Relaxed structures from a DFT study of Ruddlesden-Popper Sr2TiO4 with 2 Zr for Ti in 4 formula units; lowest arrangement found, stress-free

They can include metastable forms, forms that only their symmetry keeps from distorting, and reference structures, such as a clean host or a free molecule. Many lattices were held, and may come from another functional. Learned potentials proposed many of the starting structures, and made any amorphous part.

A crystal, started in the Ruddlesden–Popper n = 1 structure (Sr4TiZrO8), loosely relaxed in PBEsol with the lattice free:
{"group": "Pmc2_1", "cell": {"a": 12.795, "b": 5.577, "c": 5.58}, "sites": [["O", "2a", 0, 0.0016, 0.2541], ["O", "2a", 0, 0.4983, 0.2543], ["O", "2b", 0.5, 0.0655, 0.3171], ["O", "2b", 0.5, 0.4343, 0.6859], ["O", "4c", 0.1528, 0.2499, 0.5093], ["O", "4c", 0.3328, 0.2503, 0.0022], ["Sr", "4c", 0.1397, 0.2499, 0.9969], ["Sr", "4c", 0.3427, 0.2504, 0.5011], ["Ti", "2a", 0, 0.25, 0.4943], ["Zr", "2b", 0.5, 0.2499, 0.0015]]}

A crystal, started in the Ruddlesden–Popper n = 1 structure (Sr4TiZrO8), relaxed in PBEsol with the lattice free:
{"group": "P2_1/c", "cell": {"a": 5.66, "b": 5.664, "c": 12.483, "beta": 90.05}, "sites": [["O", "4e", 0.0345, 0.0349, 0.8342], ["O", "4e", 0.257, 0.7426, 0], ["O", "4e", 0.2578, 0.2437, 0.5187], ["O", "4e", 0.4693, 0.0304, 0.3423], ["Sr", "4e", 0.0109, 0.0092, 0.3551], ["Sr", "4e", 0.4908, 0.0113, 0.8521], ["Ti", "2d", 0.5, 0, 0.5], ["Zr", "2a", 0, 0, 0]]}

A crystal, started in the Ruddlesden–Popper n = 1 structure (Sr4TiZrO8), relaxed in r2SCAN+rVV10 with the lattice free:
{"group": "P2_1/c", "cell": {"a": 5.65, "b": 5.655, "c": 12.598, "beta": 90.02}, "sites": [["O", "4e", 0.0247, 0.0259, 0.8345], ["O", "4e", 0.2574, 0.7426, 0.9997], ["O", "4e", 0.2578, 0.2431, 0.5138], ["O", "4e", 0.4779, 0.0227, 0.3424], ["Sr", "4e", 0.0073, 0.0065, 0.3549], ["Sr", "4e", 0.4939, 0.0075, 0.8519], ["Ti", "2d", 0.5, 0, 0.5], ["Zr", "2a", 0, 0, 0]]}

A crystal, started in the Ruddlesden–Popper n = 1 structure (Sr4TiZrO8), relaxed in LDA with the lattice free:
{"group": "P2_1/c", "cell": {"a": 5.609, "b": 5.614, "c": 12.357, "beta": 90.04}, "sites": [["O", "4e", 0.0356, 0.0363, 0.8337], ["O", "4e", 0.2572, 0.7424, 0.9999], ["O", "4e", 0.2581, 0.2434, 0.5193], ["O", "4e", 0.4685, 0.0314, 0.342], ["Sr", "4e", 0.0109, 0.0092, 0.3553], ["Sr", "4e", 0.491, 0.0111, 0.8521], ["Ti", "2d", 0.5, 0, 0.5], ["Zr", "2a", 0, 0, 0]]}
